Relaxed structures: RbAgHgTe2

In RbAgHgTe2, every Te atom was replaced by S or Se. Each began in the structure of RbAgHgTe2, and the atoms and the lattice relaxed within its symmetry.

RbAgHgTe2 (I-4m2), relaxed in PBEsol (Quantum ESPRESSO):
{"group": "I-4m2", "cell": {"a": 4.533, "c": 15.053}, "sites": [["Ag", "2d", 0, 0.5, 0.75], ["Hg", "2c", 0, 0.5, 0.25], ["Rb", "2a", 0, 0, 0], ["Te", "4e", 0, 0, 0.3698]]}

RbAgHgTe2 (I-4m2), relaxed in r2SCAN (VASP):
{"group": "I-4m2", "cell": {"a": 4.597, "c": 15.518}, "sites": [["Ag", "2d", 0, 0.5, 0.75], ["Hg", "2c", 0, 0.5, 0.25], ["Rb", "2a", 0, 0, 0], ["Te", "4e", 0, 0, 0.3666]]}

RbAgHgTe2 (I-4m2), relaxed in LDA (GPAW):
{"group": "I-4m2", "cell": {"a": 4.446, "c": 14.831}, "sites": [["Ag", "2d", 0, 0.5, 0.75], ["Hg", "2c", 0, 0.5, 0.25], ["Rb", "2a", 0, 0, 0], ["Te", "4e", 0, 0, 0.371]]}

RbAgHgTe2 (I-4m2), relaxed in mBEEF (VASP):
{"group": "I-4m2", "cell": {"a": 4.619, "c": 15.582}, "sites": [["Ag", "2d", 0, 0.5, 0.75], ["Hg", "2c", 0, 0.5, 0.25], ["Rb", "2a", 0, 0, 0], ["Te", "4e", 0, 0, 0.3623]]}

RbAgHgS2 (I-4m2), relaxed in PBEsol (Quantum ESPRESSO):
{"group": "I-4m2", "cell": {"a": 4.205, "c": 13.711}, "sites": [["Ag", "2d", 0, 0.5, 0.75], ["Hg", "2c", 0, 0.5, 0.25], ["Rb", "2a", 0, 0, 0], ["S", "4e", 0, 0, 0.3674]]}

RbAgHgS2 (I-4m2), relaxed in r2SCAN (VASP):
{"group": "I-4m2", "cell": {"a": 4.261, "c": 14.022}, "sites": [["Ag", "2d", 0, 0.5, 0.75], ["Hg", "2c", 0, 0.5, 0.25], ["Rb", "2a", 0, 0, 0], ["S", "4e", 0, 0, 0.3653]]}

RbAgHgS2 (I-4m2), relaxed in LDA (GPAW):
{"group": "I-4m2", "cell": {"a": 4.139, "c": 13.455}, "sites": [["Ag", "2d", 0, 0.5, 0.75], ["Hg", "2c", 0, 0.5, 0.25], ["Rb", "2a", 0, 0, 0], ["S", "4e", 0, 0, 0.3701]]}

RbAgHgS2 (I-4m2), relaxed in mBEEF (VASP):
{"group": "I-4m2", "cell": {"a": 4.293, "c": 14.234}, "sites": [["Ag", "2d", 0, 0.5, 0.75], ["Hg", "2c", 0, 0.5, 0.25], ["Rb", "2a", 0, 0, 0], ["S", "4e", 0, 0, 0.3617]]}

RbAgHgSe2 (I-4m2), relaxed in PBEsol (Quantum ESPRESSO):
{"group": "I-4m2", "cell": {"a": 4.323, "c": 14.115}, "sites": [["Ag", "2d", 0, 0.5, 0.75], ["Hg", "2c", 0, 0.5, 0.25], ["Rb", "2a", 0, 0, 0], ["Se", "4e", 0, 0, 0.3703]]}

RbAgHgSe2 (I-4m2), relaxed in r2SCAN (VASP):
{"group": "I-4m2", "cell": {"a": 4.379, "c": 14.516}, "sites": [["Ag", "2d", 0, 0.5, 0.75], ["Hg", "2c", 0, 0.5, 0.25], ["Rb", "2a", 0, 0, 0], ["Se", "4e", 0, 0, 0.3676]]}

RbAgHgSe2 (I-4m2), relaxed in LDA (GPAW):
{"group": "I-4m2", "cell": {"a": 4.251, "c": 13.88}, "sites": [["Ag", "2d", 0, 0.5, 0.75], ["Hg", "2c", 0, 0.5, 0.25], ["Rb", "2a", 0, 0, 0], ["Se", "4e", 0, 0, 0.3727]]}

RbAgHgSe2 (I-4m2), relaxed in mBEEF (VASP):
{"group": "I-4m2", "cell": {"a": 4.411, "c": 14.674}, "sites": [["Ag", "2d", 0, 0.5, 0.75], ["Hg", "2c", 0, 0.5, 0.25], ["Rb", "2a", 0, 0, 0], ["Se", "4e", 0, 0, 0.3638]]}

RbAgHgSe2 (I-4m2), held on the lattice of RbAgHgTe2, relaxed in HSE06 (VASP):
{"group": "I-4m2", "cell": {"a": 4.622, "c": 15.53}, "sites": [["Ag", "2d", 0, 0.5, 0.75], ["Hg", "2c", 0, 0.5, 0.25], ["Rb", "2a", 0, 0, 0], ["Se", "4e", 0, 0, 0.3521]]}

RbAgHgSe2 (I-4m2), held on the lattice of RbAgHgTe2, relaxed in PBEsol (Quantum ESPRESSO):
{"group": "I-4m2", "cell": {"a": 4.533, "c": 15.052}, "sites": [["Ag", "2d", 0, 0.5, 0.75], ["Hg", "2c", 0, 0.5, 0.25], ["Rb", "2a", 0, 0, 0], ["Se", "4e", 0, 0, 0.357]]}

RbAgHgSe2 (I-4m2), held on the lattice of RbAgHgTe2, relaxed in r2SCAN (VASP):
{"group": "I-4m2", "cell": {"a": 4.597, "c": 15.515}, "sites": [["Ag", "2d", 0, 0.5, 0.75], ["Hg", "2c", 0, 0.5, 0.25], ["Rb", "2a", 0, 0, 0], ["Se", "4e", 0, 0, 0.3548]]}

RbAgHgSe2 (I-4m2), held on the lattice of RbAgHgTe2, relaxed in LDA (GPAW):
{"group": "I-4m2", "cell": {"a": 4.447, "c": 14.83}, "sites": [["Ag", "2d", 0, 0.5, 0.75], ["Hg", "2c", 0, 0.5, 0.25], ["Rb", "2a", 0, 0, 0], ["Se", "4e", 0, 0, 0.3596]]}

RbAgHgSe2 (I-4m2), held on the lattice of RbAgHgTe2, relaxed in mBEEF (VASP):
{"group": "I-4m2", "cell": {"a": 4.619, "c": 15.581}, "sites": [["Ag", "2d", 0, 0.5, 0.75], ["Hg", "2c", 0, 0.5, 0.25], ["Rb", "2a", 0, 0, 0], ["Se", "4e", 0, 0, 0.3527]]}
